Relaxed structures from a DFT study of an O vacancy near the interface of Al2O3 on 4H-SiC(0001)

They can include metastable forms and reference structures, such as a clean host or a free molecule. Learned potentials proposed many of the starting structures, and made any amorphous part.

A periodic cell (Al50C75H4O80Si75, charge +2), relaxed in HSE06:
284
Lattice="11.0974 0 0 -0.4268 11.0892 0 0.2194 0.2714 24.2736" pbc="T T T"
C 8.159 0.798 0.121
C 10.303 3.094 0.231
C 7.293 3.738 0.221
C 4.264 4.431 0.175
C 6.474 6.65 0.22
C 0.413 8.202 0.193
C 5.575 9.626 0.178
C 2.552 10.483 0.243
C 5.155 1.515 0.307
C 3.42 7.512 0.26
C 8.663 8.907 0.256
C 2.199 2.338 0.354
C 1.276 5.246 0.387
C 9.443 5.976 0.425
C 0.022 0.105 0.642
Si 6.457 0.262 0.809
Si 8.585 2.526 0.808
Si 4.726 6.186 0.769
Si 6.872 8.392 0.798
Si 0.451 1.907 0.891
Si 5.587 3.266 0.854
Si 7.714 5.444 0.91
Si 1.698 7.016 0.875
Si 3.908 9.206 0.887
Si 0.883 9.859 0.884
Si 8.924 10.667 0.869
Si 3.471 1.072 0.972
Si 2.625 4.062 1.005
Si 9.896 7.695 0.996
Si 10.694 4.756 1.075
C 6.455 0.299 2.72
C 8.588 2.522 2.728
C 4.725 6.225 2.7
C 6.895 8.437 2.71
C 3.458 1.058 2.814
C 0.478 1.799 2.796
C 5.589 3.269 2.751
C 2.608 4.025 2.846
C 7.72 5.47 2.789
C 1.742 6.972 2.773
C 9.87 7.707 2.843
C 3.876 9.21 2.761
C 0.896 9.928 2.791
C 9.019 10.673 2.779
C 10.705 4.747 2.894
Si 1.754 0.56 3.429
Si 9.85 1.314 3.412
Si 6.878 2.031 3.372
Si 3.903 2.79 3.438
Si 8.982 4.238 3.443
Si 6.006 4.997 3.393
Si 3.04 5.762 3.419
Si 8.147 7.201 3.415
Si 5.172 7.947 3.357
Si 2.189 8.683 3.416
Si 10.286 9.431 3.435
Si 7.283 10.156 3.382
Si 4.33 10.912 3.412
Si 0.907 3.533 3.471
Si 0.053 6.484 3.471
C 1.754 0.558 5.307
C 9.864 1.306 5.299
C 6.877 2.035 5.272
C 3.896 2.78 5.314
C 0.906 3.512 5.337
C 8.999 4.249 5.321
C 6.013 5.001 5.285
C 3.038 5.747 5.306
C 0.053 6.477 5.338
C 8.152 7.213 5.299
C 5.17 7.954 5.262
C 2.183 8.693 5.302
C 10.293 9.441 5.31
C 7.306 10.166 5.274
C 4.321 10.911 5.293
Si 6.454 0.312 5.914
Si 3.468 1.053 5.929
Si 0.476 1.788 5.944
Si 8.572 2.529 5.934
Si 5.609 3.276 5.922
Si 2.62 4.017 5.942
Si 7.721 5.49 5.93
Si 4.746 6.236 5.926
Si 9.86 7.711 5.937
Si 6.872 8.442 5.92
Si 3.898 9.185 5.924
Si 0.907 9.921 5.938
Si 9.007 10.668 5.925
Si 10.711 4.748 5.951
Si 1.76 6.968 5.951
C 6.449 0.306 7.795
C 3.467 1.054 7.805
C 0.484 1.785 7.818
C 8.574 2.528 7.815
C 5.615 3.28 7.804
C 2.618 4.013 7.821
C 10.72 4.746 7.826
C 7.737 5.498 7.807
C 4.75 6.236 7.81
C 1.762 6.961 7.829
C 9.866 7.716 7.808
C 6.872 8.448 7.803
C 3.892 9.186 7.814
C 0.912 9.914 7.815
C 9.009 10.668 7.803
Si 8.143 0.799 8.439
Si 5.18 1.551 8.421
Si 2.196 2.286 8.447
Si 10.287 3.012 8.436
Si 4.332 4.508 8.439
Si 9.441 5.996 8.45
Si 8.578 8.941 8.44
Si 10.726 11.142 8.436
Si 7.317 3.789 8.459
Si 1.332 5.235 8.464
Si 6.461 6.721 8.456
Si 3.468 7.462 8.456
Si 0.477 8.189 8.456
Si 5.599 9.675 8.46
Si 2.614 10.424 8.451
C 8.126 0.792 10.332
C 5.182 1.564 10.29
C 10.278 2.997 10.31
C 4.336 4.501 10.33
C 9.462 6.012 10.319
C 6.469 6.717 10.337
C 3.461 7.458 10.35
C 0.488 8.178 10.349
C 8.576 8.947 10.315
C 10.733 11.128 10.315
C 2.203 2.292 10.352
C 7.333 3.809 10.373
C 1.331 5.216 10.368
C 5.59 9.672 10.367
C 2.615 10.438 10.352
Si 0.479 1.773 10.897
Si 8.568 2.511 10.892
Si 5.632 3.278 10.911
Si 2.634 4.015 10.94
Si 10.69 4.733 10.944
Si 4.768 6.233 10.941
Si 9.005 10.664 10.902
Si 6.412 0.314 10.973
Si 3.494 1.079 10.952
Si 7.788 5.558 11.035
Si 1.758 6.933 10.964
Si 9.862 7.735 10.96
Si 6.877 8.435 10.996
Si 3.881 9.182 10.952
Si 0.914 9.898 10.952
H 0.5 1.728 12.374
H 4.735 6.204 12.432
O 10.568 4.648 12.526
O 9.093 10.734 12.538
O 6.2 0.399 12.611
O 3.637 1.175 12.629
O 8.468 2.431 12.557
O 5.633 3.196 12.585
O 2.8 4.026 12.62
O 1.849 6.889 12.628
O 9.754 7.91 12.615
O 6.913 8.306 12.594
O 3.757 9.281 12.607
O 0.906 9.714 12.6
O 7.988 5.735 12.663
Al 4.058 2.921 13.526
Al 8.105 7.427 13.544
Al 4.266 10.864 13.48
Al 2.066 8.509 13.641
Al 6.917 2.313 13.711
Al 9.373 4.061 13.665
Al 10.147 9.442 13.676
Al 9.568 1.036 13.752
Al 2.573 5.42 13.915
O 10.337 2.597 14.172
O 10.443 11.098 14.451
O 7.967 1.015 14.604
O 5.121 1.914 14.617
O 7.737 3.744 14.561
O 8.698 8.891 14.618
O 2.753 10.133 14.61
O 3.945 4.383 14.721
O 2.909 7.086 14.714
O 0.52 8.843 14.775
O 1.286 4.524 14.947
Al 1.067 10.959 14.855
O 1.989 1.59 14.961
Al 0.721 2.771 15.073
O 9.768 5.196 15.062
O 5.191 10.435 15.125
O 7.629 6.81 15.248
Al 7.942 5.112 15.677
Al 6.7 11.173 15.784
Al 0.162 5.48 15.94
Al 3.861 9.593 16.038
Al 4.734 1.374 16.236
Al 8.157 8.355 16.21
Al 4.436 4.389 16.405
Al 2.857 7.154 16.466
O 0.993 6.89 16.577
Al 0.411 8.614 16.585
O 10.969 2.395 16.696
O 6.215 4.375 16.746
O 0.582 10.634 16.672
O 4.545 7.997 16.831
O 6.392 1.373 16.883
O 2.332 8.875 16.874
O 7.414 10.03 16.929
O 3.529 11.086 17.026
O 4.06 2.772 17.146
O 9.73 8.428 17.114
O 8.815 4.984 17.3
O 3.25 5.531 17.264
Al 0.353 0.964 17.543
O 0.331 4.732 17.612
Al 6.839 2.941 17.656
Al 10.02 3.595 17.747
O 7.29 7.438 17.748
Al 2.002 10.46 17.816
O 8.523 2.581 18.035
Al 5.614 7.757 18.221
O 1.922 1.115 18.361
Al 1.864 5.184 18.397
Al 8.515 6.319 18.367
Al 3.313 2.154 18.61
O 0.555 8.95 18.658
Al 7.13 10.288 18.703
O 10.422 0.38 18.906
Al 9.913 8.726 18.901
O 5.567 9.457 18.94
O 2.344 3.567 19.22
O 6.13 3.414 19.347
O 10.499 2.869 19.373
O 9.782 7.024 19.367
O 2.632 10.03 19.381
O 4.597 1.149 19.503
Al 9.092 1.622 19.457
O 5.338 6.429 19.522
O 7.415 0.797 19.555
O 8.33 9.34 19.569
O 1.713 6.437 19.695
Al 4.28 10.412 19.706
O 8.052 5.416 19.801
Al 1.818 8.375 19.814
Al 6.391 5.058 19.973
Al 0.954 2.923 20.147
Al 5.896 2.021 20.457
O 3.468 8.183 20.532
Al 10.608 11.307 20.634
Al 9.383 6.203 20.933
O 1.388 1.348 21.043
O 10.268 9.624 21.03
Al 4.426 6.902 21.065
O 9.616 1.138 21.234
O 0.702 4.215 21.262
Al 1.497 5.843 21.448
Al 8.538 9.184 21.415
O 1.407 8.909 21.523
O 4.488 10.348 21.484
O 4.372 2.561 21.589
O 3.409 5.5 21.621
O 10.959 6.799 21.729
O 8.281 7.394 21.685
O 7.19 2.316 21.785
O 6.402 5.125 21.809
O 5.74 7.876 21.847
O 7.262 10.336 21.941
O 9.216 4.667 22.033
Al 3.021 9.318 22.033
Al 2.936 1.45 22.085
Al 8.252 0.916 22.378
Al 7.623 3.937 22.535
Al -0.031 8.492 22.491
Al 5.746 9.582 22.493
Al 3.918 4.078 22.619
Al 6.883 6.778 22.565
Al 10.825 4.272 22.767
O 2.598 10.962 23.011
O 3.555 8.058 23.12
O 9.356 9.182 23.141
O 2.57 2.81 23.172
O 1.217 5.309 23.255
H 5.35 1.783 23.488
H 9.715 6.302 23.611

A periodic cell (Al100C150H8O161Si150, charge +2), relaxed in HSE06:
569
Lattice="10.6706 11.0892 0 -11.5242 11.0892 0 0.2194 0.2714 24.2736" pbc="T T T"
C -3.367 11.879 0.129
C 7.726 11.885 0.108
C -0.797 3.094 0.226
C -3.806 3.741 0.211
C -4.631 6.65 0.226
C 0.422 8.208 0.212
C -5.529 9.621 0.188
C 5.575 9.621 0.179
C -8.554 10.477 0.242
C -1.217 14.163 0.237
C -4.233 14.821 0.225
C -7.263 15.514 0.179
C 3.827 15.527 0.191
C -5.054 17.734 0.224
C -0.021 19.286 0.194
C -7.682 7.51 0.265
C 3.416 7.513 0.28
C -2.435 8.911 0.256
C 2.573 10.478 0.279
C -0.384 11.181 0.297
C -6.372 12.596 0.312
C 4.724 12.605 0.319
C -2.874 19.98 0.275
C 2.195 2.331 0.357
C 1.277 5.245 0.395
C -1.654 5.978 0.43
C 1.759 13.425 0.396
C 0.839 16.32 0.365
C -2.085 17.057 0.429
C 0.015 0.1 0.644
Si -2.517 2.525 0.797
Si -6.374 6.187 0.776
Si 4.72 6.183 0.77
Si -4.217 8.396 0.797
Si 6.863 8.384 0.808
Si -5.056 11.347 0.811
Si 6.026 11.349 0.806
Si -2.936 13.6 0.804
Si 5.157 14.357 0.849
Si 0.446 1.904 0.887
Si -3.384 5.447 0.908
Si 1.69 7.023 0.884
Si -7.192 9.202 0.89
Si 3.905 9.207 0.907
Si -10.219 9.853 0.882
Si 0.858 9.898 0.892
Si -2.112 10.677 0.862
Si 8.915 10.661 0.862
Si 0.01 12.924 0.911
Si -5.938 14.348 0.854
Si -3.813 16.525 0.91
Si 1.265 18.092 0.861
Si 2.622 4.059 1.005
Si -1.198 7.702 0.993
Si -8.055 12.155 0.97
Si 3.042 12.159 0.996
Si 2.185 15.141 1.023
Si -1.635 18.772 1.001
Si -0.405 4.758 1.073
Si -0.838 15.82 1.062
C -2.513 2.519 2.723
C -6.375 6.224 2.708
C 4.722 6.219 2.705
C -4.203 8.436 2.713
C 6.888 8.43 2.719
C -5.069 11.382 2.725
C 6.026 11.385 2.722
C -2.938 13.606 2.731
C 0.473 1.795 2.795
C 2.605 4.02 2.848
C -3.379 5.468 2.791
C 1.738 6.97 2.784
C -1.229 7.705 2.846
C -7.226 9.206 2.765
C 3.878 9.204 2.779
C -10.208 9.923 2.788
C 0.903 9.924 2.781
C -2.086 10.666 2.757
C 9.013 10.668 2.776
C -8.07 12.14 2.814
C 3.031 12.147 2.836
C 0.049 12.891 2.795
C -5.938 14.351 2.753
C 5.161 14.358 2.752
C -3.806 16.554 2.791
C 1.311 18.053 2.766
C -1.656 18.788 2.848
C -0.396 4.743 2.896
C 2.175 15.114 2.861
C -0.819 15.827 2.889
Si -1.252 1.309 3.408
Si -2.118 4.236 3.44
Si -5.093 4.995 3.393
Si 3.035 5.759 3.419
Si -2.949 7.202 3.411
Si -5.922 7.946 3.356
Si 5.166 7.942 3.364
Si -8.911 8.676 3.41
Si 2.175 8.693 3.419
Si -0.809 9.44 3.423
Si -3.791 10.159 3.379
Si 7.278 10.152 3.382
Si -6.764 10.908 3.41
Si 4.326 10.909 3.419
Si -9.773 11.645 3.425
Si 1.315 11.644 3.428
Si -1.669 12.388 3.404
Si -4.644 13.112 3.369
Si 6.447 13.117 3.369
Si -7.624 13.873 3.435
Si 3.472 13.877 3.443
Si -2.541 15.318 3.438
Si -5.521 16.079 3.391
Si 2.61 16.846 3.422
Si -3.38 18.283 3.414
Si -1.243 20.514 3.431
Si 0.903 3.529 3.468
Si 0.049 6.484 3.47
Si 0.47 14.597 3.473
Si -0.377 17.559 3.466
C -1.238 1.301 5.298
C 0.903 3.506 5.336
C -2.101 4.244 5.321
C -5.086 4.997 5.288
C 3.036 5.74 5.308
C 0.05 6.471 5.34
C -2.948 7.209 5.3
C 5.168 7.946 5.269
C -5.929 7.95 5.264
C -8.919 8.687 5.3
C 2.182 8.686 5.307
C -0.805 9.437 5.307
C -3.794 10.161 5.276
C 7.303 10.162 5.276
C -6.779 10.906 5.293
C 4.32 10.906 5.301
C -9.774 11.643 5.305
C 1.326 11.643 5.311
C -1.662 12.388 5.298
C -4.649 13.117 5.273
C 6.447 13.119 5.273
C -7.631 13.863 5.314
C 3.468 13.867 5.321
C 0.478 14.598 5.342
C -2.525 15.332 5.319
C -5.513 16.084 5.285
C 2.609 16.833 5.31
C -0.375 17.56 5.337
C -3.374 18.296 5.3
C -1.235 20.526 5.309
Si 0.472 1.783 5.941
Si 2.617 4.011 5.939
Si -0.389 4.744 5.949
Si -3.379 5.488 5.928
Si -6.353 6.233 5.926
Si 4.744 6.228 5.925
Si 1.758 6.965 5.949
Si -1.239 7.711 5.932
Si -4.227 8.443 5.918
Si 6.869 8.436 5.918
Si -7.202 9.181 5.92
Si 3.891 9.178 5.925
Si 0.903 9.917 5.936
Si -2.091 10.663 5.92
Si 9.002 10.664 5.924
Si -5.07 11.393 5.911
Si 6.023 11.397 5.916
Si -8.059 12.136 5.925
Si 3.036 12.137 5.93
Si 0.047 12.87 5.941
Si -2.951 13.609 5.928
Si 8.14 13.614 5.933
Si -5.917 14.358 5.918
Si 5.178 14.362 5.924
Si 2.187 15.102 5.943
Si -0.812 15.829 5.949
Si -3.804 16.571 5.925
Si 1.33 18.051 5.949
Si -1.666 18.794 5.932
Si 0.476 21.005 5.934
C 0.479 1.78 7.817
C 2.614 4.007 7.82
C -0.382 4.739 7.826
C -3.364 5.492 7.807
C 4.747 6.229 7.81
C 1.758 6.954 7.829
C -1.234 7.711 7.806
C -4.229 8.443 7.804
C 6.87 8.442 7.802
C -7.209 9.182 7.813
C 3.889 9.18 7.816
C 0.91 9.908 7.816
C -2.09 10.663 7.801
C 9.004 10.665 7.803
C -5.079 11.391 7.793
C 6.02 11.39 7.798
C -8.062 12.138 7.803
C 3.039 12.138 7.809
C 0.055 12.869 7.82
C -2.952 13.612 7.812
C 8.143 13.612 7.817
C -5.913 14.363 7.801
C 5.186 14.364 7.808
C 2.19 15.098 7.825
C -0.807 15.831 7.826
C -3.79 16.581 7.802
C 4.321 17.32 7.813
C 1.332 18.046 7.829
C -1.661 18.801 7.804
C 0.481 20.999 7.812
Si -0.817 3.006 8.437
Si -1.66 5.993 8.447
Si -2.521 8.937 8.437
Si 8.575 8.936 8.437
Si -8.487 10.419 8.448
Si -0.373 11.136 8.433
Si -3.382 11.882 8.432
Si 7.712 11.884 8.443
Si -6.347 12.635 8.417
Si 4.75 12.635 8.425
Si -9.333 13.37 8.444
Si 1.767 13.37 8.448
Si -1.239 14.096 8.432
Si -7.196 15.591 8.435
Si 3.902 15.592 8.441
Si -2.086 17.08 8.443
Si -0.802 22.226 8.434
Si 1.328 5.229 8.461
Si -4.639 6.718 8.455
Si 3.464 7.455 8.454
Si 0.473 8.182 8.452
Si -5.5 9.671 8.457
Si 5.595 9.667 8.458
Si 2.611 10.418 8.452
Si -4.21 14.871 8.451
Si 6.886 14.874 8.461
Si 0.903 16.319 8.462
Si -5.066 17.803 8.45
Si 3.039 18.547 8.454
Si 0.047 19.273 8.452
C -0.827 2.99 10.312
C -1.639 6.007 10.317
C -4.632 6.715 10.337
C 3.455 7.448 10.348
C 0.485 8.168 10.344
C -2.524 8.943 10.312
C 8.572 8.943 10.313
C -8.488 10.434 10.35
C -0.365 11.122 10.313
C -3.4 11.876 10.324
C 7.692 11.877 10.338
C -6.347 12.649 10.285
C 4.753 12.647 10.295
C -1.247 14.082 10.306
C -7.193 15.583 10.327
C 3.906 15.585 10.334
C -2.066 17.097 10.312
C -5.059 17.798 10.331
C 3.031 18.545 10.349
C 0.058 19.263 10.344
C -0.797 22.213 10.313
C 1.327 5.208 10.366
C -5.51 9.67 10.366
C 5.585 9.659 10.361
C 2.613 10.431 10.355
C -9.327 13.376 10.35
C 1.776 13.376 10.356
C -4.195 14.892 10.364
C 6.9 14.895 10.376
C 0.903 16.303 10.367
Si 0.474 1.768 10.897
Si 2.629 4.009 10.938
Si -0.412 4.727 10.941
Si 4.765 6.226 10.937
Si 0.911 9.887 10.948
Si -2.094 10.659 10.899
Si 8.999 10.66 10.903
Si -8.035 12.164 10.948
Si 0.051 12.856 10.894
Si -2.958 13.595 10.881
Si 8.13 13.598 10.902
Si -5.896 14.362 10.905
Si 5.201 14.362 10.921
Si 2.204 15.099 10.944
Si -0.836 15.819 10.938
Si 4.339 17.319 10.941
Si 0.482 20.982 10.95
Si -3.312 5.556 11.037
Si 1.753 6.924 10.964
Si -1.239 7.729 10.957
Si -4.221 8.432 10.995
Si 6.873 8.426 10.99
Si -7.218 9.18 10.951
Si 3.877 9.17 10.952
Si -5.113 11.402 10.967
Si 5.976 11.387 10.977
Si 3.067 12.161 10.957
Si -3.739 16.639 11.025
Si 1.329 18.02 10.963
Si -1.665 18.818 10.953
H 0.497 1.719 12.373
H 4.737 6.195 12.427
H 0.071 12.811 12.369
H 4.306 17.293 12.432
O -0.528 4.642 12.522
O -2.008 10.733 12.531
O 9.089 10.733 12.539
O -3.061 13.517 12.542
O -0.959 15.746 12.519
O 2.799 4.02 12.619
O 1.844 6.872 12.628
O -1.345 7.906 12.61
O -4.183 8.307 12.593
O 6.91 8.289 12.587
O -7.34 9.286 12.604
O 3.754 9.257 12.606
O 0.901 9.687 12.592
O 5.754 11.432 12.607
O -5.323 11.5 12.605
O -7.892 12.262 12.624
O 3.216 12.252 12.634
O 8.024 13.531 12.569
O -5.893 14.281 12.578
O 5.198 14.283 12.593
O 2.367 15.113 12.625
O 1.418 17.982 12.625
O -1.77 18.988 12.606
O 0.47 20.796 12.598
O -3.108 5.735 12.66
O -3.537 16.81 12.653
Al -2.982 7.44 13.546
Al 4.255 10.83 13.473
Al -6.834 10.871 13.481
Al -7.464 14.011 13.523
Al 3.61 13.996 13.548
Al -3.42 18.497 13.533
Al 1.636 19.597 13.643
Al -1.721 4.067 13.67
Al 2.033 8.489 13.657
Al -0.92 9.436 13.677
Al -1.941 12.119 13.741
Al -4.603 13.385 13.691
Al -2.155 15.152 13.654
Al -1.38 20.52 13.676
Al 9.133 12.12 13.761
Al 6.486 13.452 13.758
Al 2.568 5.414 13.919
Al 2.143 16.506 13.924
O -1.182 13.689 14.139
O -0.762 2.591 14.166
O -0.606 11.112 14.406
O 10.429 11.084 14.46
O -3.791 14.819 14.543
O -3.344 3.774 14.592
O -2.386 8.918 14.614
O -8.353 10.128 14.607
O 2.743 10.141 14.6
O -3.546 12.098 14.589
O 7.531 12.109 14.61
O -6.412 12.989 14.608
O 4.726 13.042 14.633
O -2.829 19.953 14.601
O 3.95 4.379 14.719
O 2.899 7.074 14.718
O 3.515 15.477 14.728
O 2.476 18.177 14.71
O 0.498 8.783 14.766
O 0.094 19.931 14.78
Al -10.043 10.952 14.867
Al 1.102 11.025 14.865
O 1.615 12.74 14.889
O 0.848 15.62 14.943
O 1.289 4.523 14.953
O -9.556 12.672 14.967
Al 0.71 2.775 15.085
O -1.304 5.195 15.054
O -5.904 10.427 15.099
Al 0.298 13.864 15.05
O -1.767 16.286 15.055
O -3.441 6.829 15.238
O 5.165 10.469 15.154
O -3.911 17.875 15.234
Al -3.106 5.151 15.713
Al -3.6 16.174 15.671
Al -4.401 11.174 15.765
Al 6.704 11.168 15.798
Al 0.172 5.488 15.958
Al -7.225 9.582 16.024
Al -0.28 16.557 15.951
Al 3.831 9.62 16.068
Al -2.935 8.394 16.214
Al -6.781 12.477 16.241
Al 4.327 12.451 16.233
Al -3.371 19.407 16.19
Al -7.082 15.484 16.406
Al 4.021 15.468 16.413
Al 2.85 7.167 16.472
Al 2.436 18.233 16.466
O 0.988 6.899 16.603
Al 0.384 8.625 16.588
O 0.599 10.658 16.618
O -0.548 13.445 16.634
O 0.573 17.96 16.577
Al 0.001 19.688 16.593
O -0.14 2.414 16.701
O -10.516 10.634 16.688
O -5.298 15.459 16.737
O -6.551 7.982 16.8
O 4.543 8.015 16.843
O 2.323 8.88 16.843
O 5.798 15.46 16.773
O -8.762 8.874 16.879
O -3.73 10.022 16.906
O 7.433 9.985 16.899
O -5.118 12.476 16.866
O 5.979 12.457 16.898
O -7.548 11.081 17.004
O 3.489 11.119 17.043
O 3.638 13.847 17.136
O -7.456 13.87 17.146
O -1.789 19.462 17.07
O -1.381 8.458 17.159
O -2.188 5.124 17.318
O 3.266 5.542 17.263
O -2.721 16.003 17.284
O 2.823 16.608 17.259
Al 0.374 0.993 17.55
O 0.377 4.729 17.617
Al -0.174 12.003 17.565
O -0.111 15.787 17.617
O -3.801 7.474 17.713
Al -4.66 14.031 17.671
Al 6.403 14.025 17.689
Al -1.488 14.596 17.725
O -4.232 18.486 17.746
Al -1.068 3.656 17.771
Al -9.069 10.492 17.794
Al 1.936 10.423 17.863
O 8.101 13.759 18.044
O -2.995 13.644 18.093
Al -5.468 7.771 18.192
Al 5.618 7.755 18.226
O -9.567 12.234 18.328
Al 1.887 5.205 18.412
Al -2.428 6.539 18.354
O 1.428 12.161 18.391
Al 1.439 16.238 18.39
Al -3.044 17.319 18.362
O 0.601 9.094 18.636
O -1.408 11.194 18.565
Al 2.85 13.183 18.563
Al -8.186 13.268 18.631
Al 7.216 10.235 18.689
Al -4.009 10.298 18.684
O 0.105 19.961 18.655
Al -1.612 19.689 18.842
O 5.625 9.446 18.947
O -5.584 9.469 18.889
O 10.038 11.493 18.915
Al -1.191 9.123 18.98
O 2.369 3.587 19.235
O -0.897 13.686 19.232
O 1.937 14.628 19.184
O 2.758 9.98 19.336
O -5.426 14.491 19.335
O -1.745 18.007 19.332
O -0.575 2.888 19.366
O -1.266 7.288 19.44
O -8.517 10.039 19.381
Al -2.371 12.515 19.406
Al 8.689 12.719 19.423
O 5.739 14.563 19.381
O 5.319 6.433 19.536
O -5.726 6.451 19.498
O 7.128 11.814 19.46
O -6.936 12.219 19.499
O 4.198 12.295 19.514
O -2.914 9.325 19.62
O 8.411 9.275 19.565
O -4.173 11.884 19.567
O 1.7 6.456 19.691
Al -6.852 10.386 19.709
Al 4.362 10.473 19.681
O 1.289 17.499 19.68
O -2.94 5.546 19.755
Al 1.791 8.439 19.846
O -3.51 16.456 19.807
Al 1.391 19.439 19.801
Al -4.591 5.14 19.929
Al -5.175 16.126 19.991
Al 0.574 13.923 20.107
Al 0.97 2.944 20.151
Al -5.575 13.053 20.417
O -7.61 8.193 20.489
O 3.368 8.128 20.645
Al 10.607 11.334 20.649
Al 5.328 13.28 20.555
Al -1.663 6.318 20.921
Al -2.155 17.252 20.932
Al -6.66 6.899 21.029
O -0.895 9.705 20.979
O -10.124 12.453 21.035
O 1.065 12.461 21.048
Al 4.413 6.896 21.092
O -1.227 20.769 21.133
O -1.928 12.236 21.213
O 9.195 12.273 21.235
O 0.238 15.257 21.197
O 0.712 4.237 21.261
Al -2.591 9.195 21.414
Al 8.567 9.171 21.425
O 4.525 10.326 21.449
Al 1.035 16.905 21.421
Al 1.52 5.859 21.451
O 1.369 9.123 21.528
O -6.627 10.34 21.485
Al -0.387 11.355 21.513
O 0.995 19.918 21.521
O 3.416 5.476 21.625
O -7.155 13.634 21.585
O 3.904 13.706 21.637
O 2.967 16.611 21.617
O -0.073 6.86 21.749
O -2.81 7.41 21.73
O -0.586 17.876 21.711
O -3.254 18.462 21.656
O -4.641 5.152 21.768
O -5.363 7.874 21.843
O -4.355 13.402 21.795
O 6.734 13.419 21.773
O -5.137 16.207 21.822
O 5.731 7.869 21.861
O 7.284 10.329 21.925
O -1.86 4.709 22.021
Al -8.082 9.304 22.031
O -3.855 10.352 21.977
O -2.309 15.726 22.03
Al 3.03 9.346 22.052
Al -8.578 12.535 22.079
Al 2.472 12.546 22.178
Al 7.815 12.015 22.347
Al -3.287 12.018 22.392
Al -3.447 3.965 22.517
Al -0.012 8.548 22.529
Al -5.365 9.58 22.503
Al 5.761 9.584 22.487
Al -3.91 15.011 22.538
Al -0.46 19.572 22.495
Al -4.212 6.787 22.57
Al -7.598 15.144 22.619
Al -4.642 17.861 22.568
Al 3.434 15.207 22.652
Al -0.693 15.281 22.748
Al -0.269 4.286 22.761
O -8.52 10.949 23.007
O -7.528 8.072 23.128
O 3.528 8.061 23.144
O -1.742 9.176 23.135
O 2.762 10.979 23.053
O 2.572 2.798 23.177
O -0.011 11.491 23.158
O 2.123 13.932 23.215
O 0.781 16.36 23.226
O -2.199 20.204 23.164
O 1.224 5.304 23.261
H -6.171 12.865 23.492
H 4.909 12.871 23.5
H -1.385 6.306 23.616
H -1.806 17.374 23.615
